Relaxed structures from a DFT study of hexafluoroacetylacetone (enol) adsorbed on bare α-MoO3(010)

They can include metastable forms and reference structures, such as a clean host or a free molecule. Learned potentials proposed many of the starting structures, and made any amorphous part.

A slab (C5F6H2Mo18O56), relaxed in r2SCAN+rVV10 with the first 27 atoms held:
87
Lattice="11.0355 0 0 0 11.7096 0 0 0 27" pbc="T T F"
O 2.753 3.767 5
O 6.432 3.767 5
O 10.111 3.767 5
O 2.753 7.671 5
O 6.432 7.671 5
O 10.111 7.671 5
O 2.753 11.574 5
O 6.432 11.574 5
O 10.111 11.574 5
Mo 2.754 3.602 6.657
Mo 6.432 3.602 6.657
Mo 10.111 3.602 6.657
Mo 2.754 7.505 6.657
Mo 6.432 7.505 6.657
Mo 10.111 7.505 6.657
Mo 2.754 11.409 6.657
Mo 6.432 11.409 6.657
Mo 10.111 11.409 6.657
O 2.754 1.868 6.876
O 6.432 1.868 6.876
O 10.111 1.868 6.876
O 2.754 5.771 6.876
O 6.432 5.771 6.876
O 10.111 5.771 6.876
O 2.754 9.674 6.876
O 6.432 9.674 6.876
O 10.111 9.674 6.876
O 0.915 3.901 7.19
O 4.593 3.901 7.191
O 8.271 3.9 7.19
O 0.912 7.805 7.199
O 4.593 7.804 7.187
O 8.274 7.806 7.201
O 0.912 11.702 7.198
O 4.592 11.706 7.188
O 8.275 11.703 7.2
O 2.755 3.896 9.028
O 6.431 3.896 9.026
O 10.11 3.896 9.026
O 2.759 7.803 9.019
O 6.429 7.8 9.008
O 2.757 11.704 9.031
O 6.43 11.705 9.006
O 10.111 7.805 9.055
O 10.107 11.699 9.073
O 0.912 2.027 9.322
O 4.593 2.03 9.334
O 8.273 2.029 9.325
O 0.915 5.926 9.331
O 4.593 5.93 9.337
O 8.271 5.925 9.321
O 4.596 9.835 9.344
O 0.92 9.833 9.385
O 8.263 9.829 9.381
Mo 0.92 0.297 9.582
Mo 4.595 0.296 9.561
Mo 8.261 0.297 9.567
Mo 0.914 4.192 9.561
Mo 4.593 4.195 9.564
Mo 8.271 4.193 9.559
Mo 0.923 8.093 9.575
Mo 4.596 8.099 9.558
Mo 8.265 8.09 9.564
O 4.625 0.14 11.219
O 0.971 0.182 11.24
O 8.171 0.165 11.226
O 0.913 4.031 11.219
O 4.596 4.033 11.222
O 8.27 4.038 11.218
O 0.976 7.889 11.227
O 4.612 7.929 11.216
O 8.204 7.874 11.217
F 10.101 9.887 11.925
C 10.056 9.737 13.275
F 10.071 8.425 13.533
F 4.221 10.047 13.488
H 7.577 8.586 13.618
F 0.113 10.287 13.781
C 8.775 10.414 13.802
C 7.581 9.636 13.861
O 8.846 11.608 14.108
F 5.232 8.249 14.156
C 6.438 10.275 14.244
H 7.313 0.183 14.446
C 5.102 9.561 14.371
O 6.368 11.543 14.547
F 4.599 9.739 15.597

A slab (C5F6H2Mo18O56), relaxed in r2SCAN+rVV10 with the first 27 atoms held:
87
Lattice="11.0355 0 0 0 11.7096 0 0 0 27" pbc="T T F"
O 2.753 3.767 5
O 6.432 3.767 5
O 10.111 3.767 5
O 2.753 7.671 5
O 6.432 7.671 5
O 10.111 7.671 5
O 2.753 11.574 5
O 6.432 11.574 5
O 10.111 11.574 5
Mo 2.754 3.602 6.657
Mo 6.432 3.602 6.657
Mo 10.111 3.602 6.657
Mo 2.754 7.505 6.657
Mo 6.432 7.505 6.657
Mo 10.111 7.505 6.657
Mo 2.754 11.409 6.657
Mo 6.432 11.409 6.657
Mo 10.111 11.409 6.657
O 2.754 1.868 6.876
O 6.432 1.868 6.876
O 10.111 1.868 6.876
O 2.754 5.771 6.876
O 6.432 5.771 6.876
O 10.111 5.771 6.876
O 2.754 9.674 6.876
O 6.432 9.674 6.876
O 10.111 9.674 6.876
O 0.916 0.002 7.198
O 8.271 0.001 7.196
O 0.913 3.894 7.202
O 4.592 3.899 7.191
O 8.274 3.893 7.193
O 0.915 7.804 7.188
O 4.593 7.804 7.193
O 8.271 7.805 7.187
O 4.593 11.706 7.194
O 10.111 0.001 9.006
O 2.752 3.895 9.025
O 6.43 3.896 9.029
O 2.756 7.8 9.026
O 6.429 7.798 9.028
O 10.112 7.796 9.021
O 2.753 11.704 9.035
O 6.436 11.707 9.036
O 10.113 3.896 9.062
O 4.591 2.025 9.344
O 0.915 5.936 9.311
O 4.591 5.928 9.344
O 8.274 5.934 9.307
O 0.912 9.826 9.307
O 4.594 9.834 9.345
O 8.274 9.825 9.316
O 0.917 2.023 9.412
O 8.271 2.03 9.4
Mo 0.912 0.28 9.562
Mo 4.595 0.291 9.572
Mo 8.277 0.287 9.563
Mo 0.918 4.208 9.568
Mo 4.592 4.193 9.568
Mo 8.265 4.205 9.582
Mo 0.914 8.097 9.553
Mo 4.593 8.098 9.566
Mo 8.272 8.094 9.556
O 0.88 0.035 11.212
O 4.598 0.132 11.23
O 8.317 0.054 11.212
O 4.589 4.03 11.225
O 0.964 4.1 11.232
O 8.215 4.113 11.24
O 0.911 7.946 11.213
O 4.592 7.934 11.224
O 8.277 7.938 11.215
O 10.165 2.285 12.542
H 0.804 2.352 12.629
O 1.624 2.005 13.086
F 7.604 1.947 13.161
C 9.934 1.575 13.523
F 3.076 11.49 13.913
C 1.209 1.187 14.018
C 8.475 1.402 14
F 8.172 0.105 14.161
C 10.939 0.929 14.307
C 2.361 0.533 14.758
H 10.676 0.267 15.117
F 8.338 2.002 15.198
F 3.173 1.458 15.279
F 1.923 11.46 15.749

A slab (C5F6H2Mo18O56), relaxed in r2SCAN+rVV10 with the first 27 atoms held:
87
Lattice="11.0355 0 0 0 11.7096 0 0 0 27" pbc="T T F"
O 2.753 3.767 5
O 6.432 3.767 5
O 10.111 3.767 5
O 2.753 7.671 5
O 6.432 7.671 5
O 10.111 7.671 5
O 2.753 11.574 5
O 6.432 11.574 5
O 10.111 11.574 5
Mo 2.754 3.602 6.657
Mo 6.432 3.602 6.657
Mo 10.111 3.602 6.657
Mo 2.754 7.505 6.657
Mo 6.432 7.505 6.657
Mo 10.111 7.505 6.657
Mo 2.754 11.409 6.657
Mo 6.432 11.409 6.657
Mo 10.111 11.409 6.657
O 2.754 1.868 6.876
O 6.432 1.868 6.876
O 10.111 1.868 6.876
O 2.754 5.771 6.876
O 6.432 5.771 6.876
O 10.111 5.771 6.876
O 2.754 9.674 6.876
O 6.432 9.674 6.876
O 10.111 9.674 6.876
O 0.913 0.001 7.202
O 8.274 0 7.197
O 0.916 3.894 7.196
O 4.593 3.899 7.198
O 8.271 3.894 7.194
O 0.915 7.805 7.189
O 4.593 7.803 7.193
O 8.271 7.804 7.188
O 4.592 11.707 7.188
O 2.75 3.897 9.044
O 6.437 3.896 9.047
O 10.113 3.895 9.02
O 2.756 7.799 9.026
O 6.43 7.797 9.027
O 10.112 7.798 9.02
O 2.755 11.707 9.017
O 6.428 11.708 9.018
O 10.112 11.706 9.047
O 4.591 2.03 9.345
O 0.915 5.936 9.301
O 4.592 5.926 9.348
O 8.273 5.931 9.304
O 0.916 9.828 9.323
O 4.593 9.833 9.34
O 8.271 9.825 9.322
O 0.915 2.026 9.4
O 8.272 2.029 9.403
Mo 0.918 0.285 9.567
Mo 4.593 0.293 9.563
Mo 8.266 0.285 9.577
Mo 0.912 4.208 9.561
Mo 4.595 4.191 9.578
Mo 8.278 4.202 9.568
Mo 0.915 8.096 9.554
Mo 4.593 8.098 9.565
Mo 8.272 8.094 9.555
O 0.963 0.061 11.22
O 4.592 0.125 11.22
O 8.216 0.054 11.222
O 4.597 4.033 11.236
O 0.88 4.105 11.226
O 8.319 4.102 11.231
O 0.91 7.929 11.213
O 4.592 7.937 11.223
O 8.277 7.929 11.213
O 10.153 1.824 12.579
H 0.786 1.778 12.679
O 1.603 2.141 13.131
F 7.583 2.184 13.151
C 9.908 2.564 13.535
F 3.029 4.409 13.893
C 8.445 2.73 13.999
C 1.176 2.987 14.032
F 8.133 4.023 14.166
C 10.902 3.246 14.302
C 2.317 3.675 14.758
H 10.628 3.934 15.086
F 8.302 2.122 15.193
F 3.136 2.775 15.311
F 1.866 4.484 15.721

A slab (C5F6H2Mo18O56), relaxed in r2SCAN+rVV10 with the first 27 atoms held:
87
Lattice="11.0355 0 0 0 11.7096 0 0 0 27" pbc="T T F"
O 2.753 3.767 5
O 6.432 3.767 5
O 10.111 3.767 5
O 2.753 7.671 5
O 6.432 7.671 5
O 10.111 7.671 5
O 2.753 11.574 5
O 6.432 11.574 5
O 10.111 11.574 5
Mo 2.754 3.602 6.657
Mo 6.432 3.602 6.657
Mo 10.111 3.602 6.657
Mo 2.754 7.505 6.657
Mo 6.432 7.505 6.657
Mo 10.111 7.505 6.657
Mo 2.754 11.409 6.657
Mo 6.432 11.409 6.657
Mo 10.111 11.409 6.657
O 2.754 1.868 6.876
O 6.432 1.868 6.876
O 10.111 1.868 6.876
O 2.754 5.771 6.876
O 6.432 5.771 6.876
O 10.111 5.771 6.876
O 2.754 9.674 6.876
O 6.432 9.674 6.876
O 10.111 9.674 6.876
O 0.913 0.002 7.198
O 4.594 0.002 7.197
O 0.917 3.894 7.202
O 4.591 3.893 7.193
O 8.272 3.899 7.191
O 0.914 7.804 7.188
O 4.593 7.805 7.188
O 8.272 7.804 7.192
O 8.271 11.706 7.194
O 2.753 0.001 9.006
O 6.434 3.896 9.029
O 10.112 3.895 9.024
O 2.753 7.796 9.021
O 6.435 7.798 9.028
O 10.108 7.8 9.026
O 6.429 11.707 9.036
O 10.112 11.704 9.035
O 2.752 3.896 9.062
O 8.273 2.025 9.344
O 0.914 5.936 9.31
O 4.591 5.934 9.307
O 8.274 5.928 9.343
O 0.917 9.826 9.307
O 4.591 9.825 9.316
O 8.271 9.834 9.345
O 0.912 2.023 9.413
O 4.594 2.029 9.402
Mo 0.917 0.28 9.562
Mo 4.587 0.287 9.564
Mo 8.27 0.29 9.572
Mo 0.911 4.208 9.568
Mo 4.6 4.205 9.582
Mo 8.272 4.193 9.568
Mo 0.915 8.097 9.553
Mo 4.593 8.094 9.556
Mo 8.271 8.098 9.565
O 0.948 0.035 11.212
O 4.548 0.053 11.213
O 8.268 0.131 11.23
O 8.276 4.03 11.225
O 0.865 4.102 11.231
O 4.65 4.115 11.24
O 0.918 7.945 11.213
O 4.588 7.938 11.215
O 8.273 7.933 11.223
O 2.702 2.283 12.53
H 1.026 2.353 12.621
F 5.264 1.95 13.15
O 0.207 2.01 13.082
C 2.934 1.581 13.517
F 9.784 11.512 13.93
C 0.624 1.199 14.019
C 4.393 1.41 13.993
F 4.696 0.114 14.162
C 1.93 0.942 14.307
C 10.509 0.554 14.768
H 2.193 0.287 15.122
F 4.532 2.018 15.187
F 9.704 1.485 15.291
F 10.948 11.482 15.76
